Relaxed surfaces of ReRh2Ti3 (P-3m1)

Miller indices refer to the conventional cell with roughly a = 4.4 Å, c = 5.4 Å. A slab's termination, or an adsorbate's site, needn't be the most stable one. Unless it was free, the lattice is the bulk crystal's, which may come from another functional.

A (10-12) slab (4 Re, 8 Rh and 12 Ti atoms), relaxed in RPBE:
24
Lattice="4.4233 0 0 0 9.3812 0 0 0 21.3932" pbc="T T F"
Ti 0 4.73 7.35
Ti 0 7.762 7.331
Ti 0 1.612 7.386
Rh 2.212 3.122 7.495
Re 2.212 6.271 7.515
Rh 2.212 0.019 7.554
Ti 2.212 4.694 9.523
Ti 2.212 1.573 9.584
Re 0 3.117 9.559
Rh 0 6.272 9.585
Ti 2.212 7.805 9.563
Rh 0 9.361 9.599
Re 2.212 0.003 11.834
Ti 0 1.547 11.809
Rh 2.212 3.141 11.794
Ti 0 4.696 11.83
Rh 2.212 6.229 11.808
Ti 0 7.808 11.871
Rh 0 3.101 13.839
Re 0 6.231 13.878
Rh 0 9.38 13.898
Ti 2.212 1.508 14.007
Ti 2.212 7.771 14.044
Ti 2.212 4.739 14.062

A (10-12) slab with H added as an adsorbate (1 H, 8 Re, 16 Rh and 24 Ti atoms), relaxed in RPBE with the first 24 atoms held:
49
Lattice="8.8466 0 0 0 9.3812 0 0 0 21.3932" pbc="T T F"
Ti 0 1.612 6.136
Ti 4.423 1.612 6.136
Ti 0 4.73 6.1
Ti 4.423 4.73 6.1
Ti 0 7.762 6.081
Ti 4.423 7.762 6.081
Rh 2.212 3.122 6.245
Rh 6.635 3.122 6.245
Rh 2.212 0.019 6.304
Rh 6.635 0.019 6.304
Re 2.212 6.271 6.265
Re 6.635 6.271 6.265
Ti 2.212 1.573 8.334
Ti 6.635 1.573 8.334
Re 0 3.117 8.309
Re 4.423 3.117 8.309
Ti 2.212 4.694 8.273
Ti 6.635 4.694 8.273
Rh 0 6.272 8.335
Rh 4.423 6.272 8.335
Ti 2.212 7.805 8.313
Ti 6.635 7.805 8.313
Rh 0 9.361 8.349
Rh 4.423 9.361 8.349
Rh 2.218 3.141 10.544
Rh 6.641 3.135 10.54
Re 2.216 0.004 10.588
Re 6.641 0.004 10.582
Ti 0.006 1.548 10.557
Ti 4.426 1.551 10.561
Ti 0.002 4.697 10.577
Ti 4.432 4.683 10.572
Rh 2.229 6.231 10.57
Rh 6.621 6.23 10.558
Ti 0.004 7.807 10.619
Ti 4.429 7.82 10.614
Rh 4.44 0.006 12.641
Rh 0.01 3.106 12.586
Rh 4.445 3.1 12.586
Re 0.007 6.229 12.626
Re 4.483 6.226 12.637
Rh 0.014 9.379 12.643
Ti 2.222 1.51 12.771
Ti 6.641 1.513 12.763
Ti 2.192 4.728 12.822
Ti 6.646 4.732 12.836
Ti 2.199 7.781 12.812
Ti 6.64 7.776 12.81
H 3.13 6.227 13.862

A (10-12) slab with H added as an adsorbate (1 H, 8 Re, 16 Rh and 24 Ti atoms), relaxed in RPBE with the first 24 atoms held:
49
Lattice="8.8466 0 0 0 9.3812 0 0 0 21.3932" pbc="T T F"
Ti 0 1.612 6.136
Ti 4.423 1.612 6.136
Ti 0 4.73 6.1
Ti 4.423 4.73 6.1
Ti 0 7.762 6.081
Ti 4.423 7.762 6.081
Rh 2.212 3.122 6.245
Rh 6.635 3.122 6.245
Rh 2.212 0.019 6.304
Rh 6.635 0.019 6.304
Re 2.212 6.271 6.265
Re 6.635 6.271 6.265
Ti 2.212 1.573 8.334
Ti 6.635 1.573 8.334
Re 0 3.117 8.309
Re 4.423 3.117 8.309
Ti 2.212 4.694 8.273
Ti 6.635 4.694 8.273
Rh 0 6.272 8.335
Rh 4.423 6.272 8.335
Ti 2.212 7.805 8.313
Ti 6.635 7.805 8.313
Rh 0 9.361 8.349
Rh 4.423 9.361 8.349
Rh 2.211 3.136 10.54
Rh 6.63 3.14 10.539
Re 2.199 0.005 10.59
Re 6.643 0.004 10.589
Ti 4.422 1.552 10.555
Ti 8.845 1.556 10.551
Ti 4.419 4.698 10.58
Ti 8.845 4.697 10.58
Rh 2.209 6.236 10.56
Rh 6.625 6.231 10.559
Ti 4.418 7.806 10.625
Ti 8.842 7.799 10.617
Rh 4.434 0.003 12.636
Rh 4.414 3.095 12.588
Rh 8.835 3.106 12.583
Re 4.412 6.24 12.631
Re 8.834 6.223 12.626
Rh 8.77 0.013 12.675
Ti 2.214 1.515 12.761
Ti 6.627 1.515 12.77
Ti 2.21 4.744 12.816
Ti 6.624 4.743 12.809
Ti 2.187 7.773 12.81
Ti 6.634 7.769 12.813
H 1.228 0.017 13.854

A (10-12) slab with H added as an adsorbate (1 H, 8 Re, 16 Rh and 24 Ti atoms), relaxed in RPBE with the first 24 atoms held:
49
Lattice="8.8466 0 0 0 9.3812 0 0 0 21.3932" pbc="T T F"
Ti 0 1.612 6.136
Ti 4.423 1.612 6.136
Ti 0 4.73 6.1
Ti 4.423 4.73 6.1
Ti 0 7.762 6.081
Ti 4.423 7.762 6.081
Rh 2.212 3.122 6.245
Rh 6.635 3.122 6.245
Rh 2.212 0.019 6.304
Rh 6.635 0.019 6.304
Re 2.212 6.271 6.265
Re 6.635 6.271 6.265
Ti 2.212 1.573 8.334
Ti 6.635 1.573 8.334
Re 0 3.117 8.309
Re 4.423 3.117 8.309
Ti 2.212 4.694 8.273
Ti 6.635 4.694 8.273
Rh 0 6.272 8.335
Rh 4.423 6.272 8.335
Ti 2.212 7.805 8.313
Ti 6.635 7.805 8.313
Rh 0 9.361 8.349
Rh 4.423 9.361 8.349
Rh 2.214 3.135 10.537
Rh 6.632 3.135 10.537
Ti 0 4.652 10.527
Re 2.208 0.004 10.59
Re 6.638 0.004 10.59
Ti 0 1.546 10.551
Ti 4.423 1.547 10.558
Ti 4.423 4.702 10.581
Rh 2.188 6.219 10.578
Rh 6.658 6.219 10.578
Ti 0 7.8 10.622
Ti 4.423 7.802 10.629
Rh 4.423 0.015 12.649
Rh 0 3.144 12.576
Rh 4.423 3.11 12.582
Re 4.423 6.241 12.633
Rh 0 0.019 12.666
Re 0 6.26 12.679
Ti 2.211 1.526 12.762
Ti 6.636 1.526 12.762
Ti 2.2 4.751 12.829
Ti 6.647 4.751 12.829
Ti 2.229 7.782 12.825
Ti 6.617 7.782 12.825
H 0 7.75 13.766
